Relaxed structures: C2/m NbSb2(20-1) on Cmcm NbB(111)

3 cells of NbSb2(20-1) on 4 of NbB(111), with [1-32] along [31-4]; the film is strained by +3.0% and −0.3% in the plane and −0.5% along its normal. The learned potential PET-MAD placed the film on the substrate, for up to three pairs of terminations. DFT then relaxed up to 6 Å on each side of the interface, with the rest of the substrate held and the rest of the film rigid, and the same atoms of each slab alone.

The strained slab of C2/m NbSb2(20-1) alone (18 Nb and 36 Sb atoms), relaxed in r2SCAN+rVV10:
54
Lattice="7.9457 4.5091 0 -2.3737 9.0182 0 0 0 26.88" pbc="T T F"
Sb 4.554 4.865 6.925
Sb 1.114 6.368 6.925
Sb 5.62 12.38 6.925
Sb 1.62 2.607 7.062
Sb 6.126 8.618 7.062
Sb 2.686 10.122 7.062
Nb 7.046 5.965 7.857
Nb 3.606 7.468 7.856
Nb 0.166 8.972 7.857
Nb 2.496 4.795 8.985
Nb -0.944 6.297 8.985
Nb 3.562 12.309 8.985
Sb 3.411 2.117 9.5
Sb -0.029 3.62 9.5
Sb 4.477 9.632 9.5
Sb 5.012 5.946 9.915
Sb 1.572 7.449 9.915
Sb -1.867 8.952 9.916
Sb 6.001 3.486 11.927
Sb 2.562 4.989 11.927
Sb -0.878 6.492 11.927
Sb -0.346 2.813 12.248
Sb 4.16 8.826 12.248
Sb 0.72 10.329 12.248
Nb 5.079 6.15 12.869
Nb 1.639 7.653 12.869
Nb -1.801 9.156 12.869
Nb 3.958 3.442 14.016
Nb 0.518 4.945 14.016
Nb 5.024 10.957 14.016
Sb 1.437 2.272 14.637
Sb 5.943 8.284 14.637
Sb 2.503 9.787 14.637
Sb 6.477 4.602 14.961
Sb 3.038 6.105 14.961
Sb -0.402 7.608 14.961
Sb 4.021 3.607 16.937
Sb 0.581 5.11 16.937
Sb 5.087 11.122 16.937
Sb 1.117 1.421 17.321
Sb 5.623 7.434 17.321
Sb 2.183 8.937 17.321
Nb 6.538 4.773 17.861
Nb 3.098 6.276 17.861
Nb -0.342 7.779 17.861
Nb 1.992 3.592 18.951
Nb 6.498 9.604 18.951
Nb 3.058 11.107 18.951
Sb -0.534 2.416 19.742
Sb 3.972 8.428 19.742
Sb 0.532 9.931 19.742
Sb 4.473 4.682 19.972
Sb 1.034 6.185 19.972
Sb 5.539 12.197 19.972
